Relaxed structures from a DFT study of Pt(MeCp)Me3 adsorbed on bare W(110)

They can include metastable forms and reference structures, such as a clean host or a free molecule. Learned potentials proposed many of the starting structures, and made any amorphous part.

A slab (C9H16PtW64), relaxed in r2SCAN+rVV10 with the first 32 atoms held:
90
Lattice="10.9511 0 0 -3.6504 10.3248 0 0 0 28" pbc="T T F"
W 0.913 1.291 5
W 3.65 1.291 5
W 6.388 1.291 5
W 9.126 1.291 5
W 0 3.872 5
W 2.738 3.872 5
W 5.476 3.872 5
W 8.213 3.872 5
W -0.913 6.453 5
W 1.825 6.453 5
W 4.563 6.453 5
W 7.301 6.453 5
W -1.825 9.034 5
W 0.913 9.034 5
W 3.65 9.034 5
W 6.388 9.034 5
W 0 0 7.235
W 2.738 0 7.235
W 5.476 0 7.235
W 8.213 0 7.235
W -0.913 2.581 7.235
W 1.825 2.581 7.235
W 4.563 2.581 7.235
W 7.301 2.581 7.235
W -1.825 5.162 7.235
W 0.913 5.162 7.235
W 3.65 5.162 7.235
W 6.388 5.162 7.235
W -2.738 7.744 7.235
W 0 7.744 7.235
W 2.738 7.744 7.235
W 5.476 7.744 7.235
W 0.919 1.289 9.468
W 3.67 1.275 9.489
W 6.377 1.318 9.492
W 9.113 1.303 9.491
W 0.003 3.873 9.468
W 2.751 3.862 9.468
W 5.492 3.851 9.496
W 8.219 3.876 9.474
W -0.921 6.441 9.47
W 1.824 6.449 9.474
W 4.558 6.455 9.469
W 7.298 6.454 9.471
W -1.818 9.037 9.48
W 0.919 9.017 9.47
W 3.642 9.044 9.486
W 6.397 9.035 9.465
W -0.899 2.58 11.619
W 1.808 2.559 11.602
W -1.817 5.162 11.621
W 0.914 5.165 11.623
W 3.647 5.193 11.617
W 6.421 5.186 11.611
W -0.035 7.719 11.64
W 5.491 7.756 11.642
W 8.19 7.751 11.638
W -3.61 10.313 11.642
W 4.628 10.309 11.596
W 2.797 7.723 11.678
W -0.897 10.322 11.654
W 1.838 10.297 11.73
W 4.556 2.59 11.761
W 7.277 2.597 11.841
H 3.523 3.441 13.13
H 8.428 2.656 13.375
C 0.526 9.342 13.446
C 2.02 8.974 13.471
H 2.165 7.837 13.59
H -0.1 8.401 13.653
C 4.301 3.217 14.035
Pt 5.626 1.587 14.182
C 7.573 2.522 14.188
H 4.785 4.163 14.281
H 4.742 9.515 14.414
H 7.525 3.509 14.644
C 0.391 10.304 14.597
C 2.61 9.647 14.659
H 8.138 1.848 14.837
H 3.505 3.02 14.76
H 3.082 0.336 14.949
C 3.971 9.34 15.173
H 4.046 8.278 15.436
C 1.55 10.185 15.425
H 5.899 3.486 16.112
H 4.206 9.936 16.056
C 5.718 2.416 16.187
H 5.26 0.11 16.473
H 6.534 1.949 16.738
H 4.774 2.245 16.705

A slab (C9H16PtW64), relaxed in r2SCAN+rVV10 with the first 32 atoms held:
90
Lattice="10.9511 0 0 -3.6504 10.3248 0 0 0 28" pbc="T T F"
W 0.913 1.291 5
W 3.65 1.291 5
W 6.388 1.291 5
W 9.126 1.291 5
W 0 3.872 5
W 2.738 3.872 5
W 5.476 3.872 5
W 8.213 3.872 5
W -0.913 6.453 5
W 1.825 6.453 5
W 4.563 6.453 5
W 7.301 6.453 5
W -1.825 9.034 5
W 0.913 9.034 5
W 3.65 9.034 5
W 6.388 9.034 5
W 0 0 7.235
W 2.738 0 7.235
W 5.476 0 7.235
W 8.213 0 7.235
W -0.913 2.581 7.235
W 1.825 2.581 7.235
W 4.563 2.581 7.235
W 7.301 2.581 7.235
W -1.825 5.162 7.235
W 0.913 5.162 7.235
W 3.65 5.162 7.235
W 6.388 5.162 7.235
W -2.738 7.744 7.235
W 0 7.744 7.235
W 2.738 7.744 7.235
W 5.476 7.744 7.235
W 0.916 1.288 9.477
W 3.651 1.284 9.464
W 6.373 1.305 9.487
W 9.13 1.288 9.465
W -0.01 3.867 9.452
W 2.753 3.861 9.502
W 5.45 3.89 9.513
W 8.195 3.881 9.487
W -0.904 6.447 9.47
W 1.841 6.442 9.472
W 4.579 6.443 9.502
W 7.307 6.455 9.463
W -1.823 9.032 9.478
W 0.921 9.028 9.47
W 3.652 9.045 9.452
W 6.391 9.031 9.477
W 10.946 0.004 11.644
W 1.829 2.52 11.611
W -0.908 2.574 11.625
W 7.344 2.551 11.586
W -1.79 5.159 11.612
W 0.91 5.152 11.649
W 0.002 7.742 11.619
W 2.747 7.75 11.649
W -2.724 7.752 11.63
W 5.535 7.761 11.611
W -0.916 10.308 11.63
W 1.839 10.293 11.612
W 4.571 10.323 11.625
W 4.534 2.569 11.813
W 3.62 5.184 11.792
W 6.39 5.194 11.812
H 4.687 1.327 13.257
H 7.614 5.458 13.255
C 2.211 5.264 13.561
C 3.074 6.488 13.559
H 1.101 5.523 13.661
H 2.457 7.445 13.661
C 5.086 2.11 14.079
C 7.009 4.82 14.078
Pt 4.956 4.241 14.202
H 6.094 1.763 14.304
H 7.669 3.981 14.298
C 2.716 4.429 14.682
C 4.033 6.294 14.678
H 4.407 1.763 14.864
H 7.116 5.573 14.864
H 2.193 3.546 15.032
H 4.69 7.084 15.024
C 3.524 5.258 15.528
H 6.641 3.044 15.975
C 5.766 3.667 16.144
H 5.027 3.097 16.703
H 6.06 4.553 16.702
C 3.527 5.256 17.017
H 2.669 5.86 17.329
H 3.4 4.261 17.439
H 4.42 5.714 17.438

A slab (C9H16PtW64), relaxed in r2SCAN+rVV10 with the first 32 atoms held:
90
Lattice="10.9511 0 0 -3.6504 10.3248 0 0 0 28" pbc="T T F"
W 0.913 1.291 5
W 3.65 1.291 5
W 6.388 1.291 5
W 9.126 1.291 5
W 0 3.872 5
W 2.738 3.872 5
W 5.476 3.872 5
W 8.213 3.872 5
W -0.913 6.453 5
W 1.825 6.453 5
W 4.563 6.453 5
W 7.301 6.453 5
W -1.825 9.034 5
W 0.913 9.034 5
W 3.65 9.034 5
W 6.388 9.034 5
W 0 0 7.235
W 2.738 0 7.235
W 5.476 0 7.235
W 8.213 0 7.235
W -0.913 2.581 7.235
W 1.825 2.581 7.235
W 4.563 2.581 7.235
W 7.301 2.581 7.235
W -1.825 5.162 7.235
W 0.913 5.162 7.235
W 3.65 5.162 7.235
W 6.388 5.162 7.235
W -2.738 7.744 7.235
W 0 7.744 7.235
W 2.738 7.744 7.235
W 5.476 7.744 7.235
W 0.907 1.287 9.47
W 3.638 1.3 9.478
W 6.388 1.291 9.466
W 9.122 1.294 9.483
W 0.006 3.864 9.484
W 2.724 3.874 9.475
W 5.46 3.885 9.485
W 8.207 3.875 9.465
W -0.905 6.446 9.479
W 1.835 6.449 9.486
W 4.567 6.464 9.461
W 7.301 6.453 9.481
W -1.826 9.031 9.477
W 0.909 9.037 9.463
W 3.646 9.037 9.482
W 6.389 9.038 9.489
W 5.458 0.002 11.636
W 4.599 2.547 11.626
W 7.29 2.592 11.637
W 9.999 2.572 11.611
W 6.399 5.171 11.635
W 9.108 5.16 11.635
W 5.474 7.745 11.635
W -0.004 7.752 11.635
W 2.737 7.781 11.613
W -0.921 10.294 11.613
W 7.293 10.32 11.64
W 8.208 0.004 11.652
W 0.898 5.176 11.721
W 8.207 7.749 11.655
W 1.801 2.563 11.754
W 3.667 5.196 11.773
C 3.479 3.319 13.495
H 1.803 1.785 13.605
C 2.12 5.202 13.728
H 4.378 2.734 13.808
C 1.251 3.989 13.75
C 3.549 4.776 13.837
C 2.143 2.813 13.988
H 0.276 4.021 14.227
H 1.819 6.098 14.258
H 3.405 0.414 14.747
H 5.394 4.854 14.924
H 0.612 0.544 15.003
C 4.359 5.192 15.027
H 4.37 6.278 15.138
H -0.274 1.936 15.701
C 3.536 0.808 15.759
C 0.519 1.2 15.873
H 4.515 1.29 15.857
H 3.948 4.756 15.957
Pt 2.204 2.281 16.066
H 3.415 0.031 16.51
H 0.339 0.631 16.782
C 2.294 2.044 18.118
H 2.158 1.007 18.435
H 3.263 2.392 18.492
H 1.508 2.649 18.586

A slab (C9H16PtW64), relaxed in r2SCAN+rVV10 with the first 32 atoms held:
90
Lattice="10.9511 0 0 -3.6504 10.3248 0 0 0 28" pbc="T T F"
W 0.913 1.291 5
W 3.65 1.291 5
W 6.388 1.291 5
W 9.126 1.291 5
W 0 3.872 5
W 2.738 3.872 5
W 5.476 3.872 5
W 8.213 3.872 5
W -0.913 6.453 5
W 1.825 6.453 5
W 4.563 6.453 5
W 7.301 6.453 5
W -1.825 9.034 5
W 0.913 9.034 5
W 3.65 9.034 5
W 6.388 9.034 5
W 0 0 7.235
W 2.738 0 7.235
W 5.476 0 7.235
W 8.213 0 7.235
W -0.913 2.581 7.235
W 1.825 2.581 7.235
W 4.563 2.581 7.235
W 7.301 2.581 7.235
W -1.825 5.162 7.235
W 0.913 5.162 7.235
W 3.65 5.162 7.235
W 6.388 5.162 7.235
W -2.738 7.744 7.235
W 0 7.744 7.235
W 2.738 7.744 7.235
W 5.476 7.744 7.235
W 0.913 1.299 9.483
W 3.663 1.285 9.476
W 6.403 1.277 9.499
W 9.123 1.308 9.464
W 0.009 3.879 9.468
W 2.739 3.865 9.476
W 5.477 3.855 9.457
W 8.21 3.877 9.475
W 1.812 6.446 9.451
W -0.929 6.462 9.473
W 4.545 6.452 9.488
W 7.281 6.465 9.472
W -1.81 9.034 9.459
W 0.929 9.028 9.494
W 3.67 9.019 9.515
W 6.379 9.039 9.491
W 0.041 0.039 11.588
W 1.824 2.563 11.646
W 4.577 2.563 11.629
W 0.886 5.129 11.608
W 3.593 5.13 11.598
W 9.113 5.193 11.608
W -0.052 7.745 11.633
W -0.876 10.321 11.63
W 5.502 0.012 11.672
W 8.268 0.067 11.729
W -0.899 2.588 11.67
W 7.299 2.619 11.656
W 6.391 5.168 11.658
W 2.688 7.658 11.73
W 8.196 7.767 11.675
W 5.483 7.726 11.764
H 1.445 7.354 13.31
C 8.559 1.949 13.398
C 6.026 6.401 13.635
C 6.742 7.702 13.591
H 6.707 5.484 13.66
H 9.53 2.398 13.757
H 7.863 7.63 13.762
Pt 3.862 8.885 13.779
H 8.532 0.94 13.855
H 7.77 2.533 13.922
C 1.912 8.116 14.069
H 10.854 0.075 14.328
H 1.15 8.873 14.254
C 6.023 8.612 14.545
C 5.068 6.489 14.718
H 2.013 7.457 14.938
H 4.428 5.674 15.032
H 6.272 0.58 15.051
C 6.774 9.769 15.12
C 5.122 7.752 15.308
C 3.284 10.125 15.431
H 7.62 9.405 15.716
H 9.807 0.077 15.756
H 7.808 0.262 15.893
H 2.75 9.549 16.191
H 4.679 8.017 16.258

A slab (C9H16PtW64), relaxed in rev-vdW-DF2 with the first 32 atoms held:
90
Lattice="10.9873 0 0 -3.6624 10.3589 0 0 0 28.0924" pbc="T T F"
W 0.916 1.295 5.016
W 3.662 1.295 5.016
W 6.409 1.295 5.016
W 9.156 1.295 5.016
W 0 3.885 5.016
W 2.747 3.885 5.016
W 5.494 3.885 5.016
W 8.24 3.885 5.016
W -0.916 6.474 5.016
W 1.831 6.474 5.016
W 4.578 6.474 5.016
W 7.325 6.474 5.016
W -1.831 9.064 5.016
W 0.916 9.064 5.016
W 3.662 9.064 5.016
W 6.409 9.064 5.016
W 0 0 7.259
W 2.747 0 7.259
W 5.494 0 7.259
W 8.24 0 7.259
W -0.916 2.59 7.259
W 1.831 2.59 7.259
W 4.578 2.59 7.259
W 7.325 2.59 7.259
W -1.831 5.179 7.259
W 0.916 5.179 7.259
W 3.662 5.179 7.259
W 6.409 5.179 7.259
W -2.747 7.77 7.259
W 0 7.77 7.259
W 2.747 7.77 7.259
W 5.494 7.77 7.259
W 0.922 1.292 9.497
W 3.684 1.28 9.518
W 6.396 1.325 9.521
W 9.144 1.307 9.515
W 0.005 3.887 9.495
W 2.762 3.873 9.496
W 5.51 3.864 9.525
W 8.245 3.888 9.505
W -0.925 6.461 9.497
W 1.831 6.47 9.501
W 4.573 6.478 9.497
W 7.322 6.475 9.499
W 0.924 9.048 9.496
W -1.824 9.068 9.507
W 3.651 9.075 9.514
W 6.418 9.065 9.494
W -0.901 2.588 11.649
W 1.812 2.564 11.633
W 3.661 5.215 11.645
W 6.443 5.204 11.649
W 4.642 10.346 11.627
W -1.823 5.177 11.657
W 0.917 5.178 11.656
W -0.035 7.739 11.665
W 2.808 7.75 11.71
W 5.508 7.78 11.676
W 8.215 7.774 11.672
W -3.622 10.345 11.677
W -0.9 10.357 11.688
W 4.571 2.596 11.796
W 1.844 10.328 11.766
W 7.297 2.601 11.867
H 3.542 3.449 13.189
H 8.459 2.651 13.412
C 2.015 8.996 13.511
C 0.518 9.373 13.484
H 2.152 7.848 13.627
H -0.12 8.428 13.686
C 4.323 3.233 14.091
Pt 5.647 1.591 14.226
C 7.599 2.532 14.23
H 4.821 4.184 14.324
H 4.745 9.493 14.455
C 0.383 10.331 14.64
H 7.548 3.532 14.679
C 2.608 9.664 14.705
H 3.529 3.044 14.834
H 8.168 1.86 14.894
H 3.079 0.335 14.992
C 3.968 9.342 15.226
H 4.028 8.276 15.51
C 1.545 10.214 15.47
H 4.218 9.953 16.105
C 5.75 2.419 16.245
H 5.942 3.495 16.172
H 5.263 0.099 16.528
H 6.569 1.938 16.796
H 4.797 2.252 16.765

A slab (C9H16PtW64), relaxed in vdW-DF2 with the first 32 atoms held:
90
Lattice="11.2424 0 0 -3.7475 10.5994 0 0 0 28.7448" pbc="T T F"
W 0.937 1.325 5.133
W 3.747 1.325 5.133
W 6.558 1.325 5.133
W 9.369 1.325 5.133
W 0 3.975 5.133
W 2.811 3.975 5.133
W 5.622 3.975 5.133
W 8.431 3.975 5.133
W -0.937 6.625 5.133
W 1.873 6.625 5.133
W 4.684 6.625 5.133
W 7.495 6.625 5.133
W -1.874 9.274 5.133
W 0.937 9.274 5.133
W 3.747 9.274 5.133
W 6.558 9.274 5.133
W 0 0 7.428
W 2.811 0 7.428
W 5.622 0 7.428
W 8.431 0 7.428
W -0.937 2.65 7.428
W 1.873 2.65 7.428
W 4.684 2.65 7.428
W 7.495 2.65 7.428
W -1.874 5.299 7.428
W 0.937 5.299 7.428
W 3.747 5.299 7.428
W 6.558 5.299 7.428
W -2.811 7.95 7.428
W 0 7.95 7.428
W 2.811 7.95 7.428
W 5.622 7.95 7.428
W 0.935 1.323 9.722
W 3.754 1.3 9.709
W 6.562 1.326 9.75
W 9.351 1.342 9.733
W 0.002 3.975 9.722
W 2.83 3.964 9.733
W 5.622 3.974 9.747
W 8.419 3.987 9.73
W -0.938 6.628 9.724
W 1.895 6.603 9.73
W 4.679 6.629 9.742
W 7.497 6.646 9.701
W -1.879 9.277 9.718
W 0.946 9.252 9.729
W 3.736 9.279 9.74
W 6.54 9.293 9.735
W -0.002 0.021 11.943
W 1.86 2.607 11.919
W -0.921 2.675 11.911
W -1.857 5.346 11.917
W 0.93 5.271 11.911
W 6.597 5.384 11.949
W -0.019 7.928 11.922
W -2.805 7.983 11.937
W 5.662 7.958 11.923
W -0.951 10.572 11.932
W 8.418 0.013 12.026
W 4.648 2.582 11.97
W 7.499 2.739 12.029
W 3.769 5.246 12.04
W 2.831 7.915 12.024
W 1.832 10.582 11.984
H 8.388 2.711 13.889
H 2.992 5.363 13.938
Pt 5.6 3.891 14.149
C 2.193 9.297 14.278
C 2.901 10.559 14.268
C 3.167 8.24 14.452
H 1.153 9.195 14.543
C 4.32 10.269 14.473
H 6.193 0.892 14.556
C 7.615 3.139 14.601
C 3.687 4.804 14.633
C 4.458 8.859 14.637
H 5.866 7.198 14.818
H 8.787 0.38 14.856
H 2.912 7.277 14.86
H 3.045 4.024 15.041
H 8.133 4.011 15.005
H 6.553 8.792 15.177
C 5.654 8.179 15.254
H 7.53 2.375 15.37
H 3.925 5.534 15.407
C 5.477 3.488 16.32
H 5.445 8.012 16.319
H 5.578 2.411 16.457
H 4.535 3.823 16.747
H 6.309 3.997 16.807

A slab (C9H16PtW64), relaxed in rev-vdW-DF2 with the first 32 atoms held:
90
Lattice="10.9873 0 0 -3.6624 10.3589 0 0 0 28.0924" pbc="T T F"
W 0.916 1.295 5.016
W 3.662 1.295 5.016
W 6.409 1.295 5.016
W 9.156 1.295 5.016
W 0 3.885 5.016
W 2.747 3.885 5.016
W 5.494 3.885 5.016
W 8.24 3.885 5.016
W -0.916 6.474 5.016
W 1.831 6.474 5.016
W 4.578 6.474 5.016
W 7.325 6.474 5.016
W -1.831 9.064 5.016
W 0.916 9.064 5.016
W 3.662 9.064 5.016
W 6.409 9.064 5.016
W 0 0 7.259
W 2.747 0 7.259
W 5.494 0 7.259
W 8.24 0 7.259
W -0.916 2.59 7.259
W 1.831 2.59 7.259
W 4.578 2.59 7.259
W 7.325 2.59 7.259
W -1.831 5.179 7.259
W 0.916 5.179 7.259
W 3.662 5.179 7.259
W 6.409 5.179 7.259
W -2.747 7.77 7.259
W 0 7.77 7.259
W 2.747 7.77 7.259
W 5.494 7.77 7.259
W 0.917 1.304 9.51
W 3.676 1.288 9.507
W 6.426 1.281 9.527
W 9.154 1.313 9.489
W 0.009 3.892 9.494
W 2.748 3.878 9.505
W 5.495 3.868 9.484
W 8.237 3.89 9.502
W -0.933 6.483 9.5
W 1.817 6.466 9.479
W 4.558 6.474 9.518
W 7.304 6.487 9.499
W 3.683 9.046 9.545
W -1.816 9.064 9.487
W 0.933 9.057 9.522
W 6.399 9.068 9.52
W 0.045 0.041 11.623
W 0.886 5.144 11.644
W 3.603 5.141 11.635
W -1.843 5.211 11.642
W 5.524 0.009 11.706
W -0.901 2.597 11.702
W 1.83 2.571 11.682
W 4.592 2.569 11.665
W 7.316 2.632 11.685
W 6.41 5.186 11.686
W -0.056 7.765 11.658
W 8.219 7.793 11.706
W -0.877 10.356 11.666
W 8.306 0.074 11.754
W 2.696 7.681 11.762
W 5.499 7.76 11.799
C 8.582 1.963 13.429
H 1.469 7.359 13.381
C 6.769 7.714 13.636
H 6.732 5.482 13.698
C 6.051 6.41 13.677
H 9.56 2.41 13.795
H 7.899 7.639 13.801
Pt 3.866 8.922 13.816
H 8.553 0.938 13.876
H 7.787 2.545 13.964
C 1.93 8.115 14.148
H 1.157 8.872 14.334
H 10.902 0.06 14.392
C 6.058 8.619 14.601
C 5.082 6.496 14.75
H 2.044 7.456 15.026
H 6.256 0.569 15.114
H 4.431 5.677 15.058
C 6.804 9.779 15.184
C 5.13 7.768 15.342
C 3.287 10.158 15.484
H 9.841 0.052 15.828
H 7.654 9.411 15.787
H 7.829 0.283 15.929
H 4.69 8.027 16.304
H 2.778 9.564 16.258

A slab (C9H16PtW64), relaxed in vdW-DF2 with the first 32 atoms held:
90
Lattice="11.2424 0 0 -3.7475 10.5994 0 0 0 28.7448" pbc="T T F"
W 0.937 1.325 5.133
W 3.747 1.325 5.133
W 6.558 1.325 5.133
W 9.369 1.325 5.133
W 0 3.975 5.133
W 2.811 3.975 5.133
W 5.622 3.975 5.133
W 8.431 3.975 5.133
W -0.937 6.625 5.133
W 1.873 6.625 5.133
W 4.684 6.625 5.133
W 7.495 6.625 5.133
W -1.874 9.274 5.133
W 0.937 9.274 5.133
W 3.747 9.274 5.133
W 6.558 9.274 5.133
W 0 0 7.428
W 2.811 0 7.428
W 5.622 0 7.428
W 8.431 0 7.428
W -0.937 2.65 7.428
W 1.873 2.65 7.428
W 4.684 2.65 7.428
W 7.495 2.65 7.428
W -1.874 5.299 7.428
W 0.937 5.299 7.428
W 3.747 5.299 7.428
W 6.558 5.299 7.428
W -2.811 7.95 7.428
W 0 7.95 7.428
W 2.811 7.95 7.428
W 5.622 7.95 7.428
W 0.921 1.331 9.734
W 3.752 1.312 9.728
W 6.553 1.326 9.737
W 9.365 1.328 9.733
W -0.009 3.981 9.741
W 2.808 3.962 9.696
W 5.612 3.986 9.732
W 8.447 3.983 9.72
W -0.946 6.634 9.721
W 1.891 6.61 9.736
W 4.681 6.629 9.721
W 7.489 6.639 9.743
W -1.877 9.275 9.731
W 0.941 9.255 9.718
W 6.56 9.287 9.708
W 3.753 9.268 9.752
W 8.461 0.027 11.937
W 11.22 0.026 11.932
W 4.643 2.635 11.936
W 1.877 2.66 11.916
W 0.963 5.307 11.882
W 6.587 5.283 11.927
W -2.799 7.948 11.937
W -0.008 7.945 11.934
W -0.954 10.592 11.937
W -0.92 2.704 12.04
W 7.456 2.651 11.965
W 9.343 5.302 11.998
W 2.771 7.966 12.004
W 1.862 10.574 12.016
W 3.766 5.255 12.066
W 5.633 7.983 12.079
Pt 6.498 1.377 14.025
C 9.813 3.815 14.035
C 5.367 6.039 14.027
H -1.694 4.894 14.187
C 3.999 5.534 14.302
C 5.413 7.53 14.252
C 3.969 7.898 14.317
H 6.224 5.439 14.356
C 3.168 6.718 14.41
H 9.028 3.266 14.558
H -0.485 3.706 14.576
H 3.638 8.857 14.684
H 2.144 6.707 14.753
H 3.795 4.629 14.857
H 7.385 7.738 15.14
H 4.24 2.411 15.184
C 6.36 8.075 15.322
H 6.366 9.166 15.328
H 8.693 0.395 15.355
C 5.23 2.184 15.581
C 7.725 0.758 15.701
H 5.704 3.093 15.96
H 6.06 7.728 16.32
H 3.46 10.575 16.261
H 5.146 1.456 16.389
H 7.866 1.624 16.352
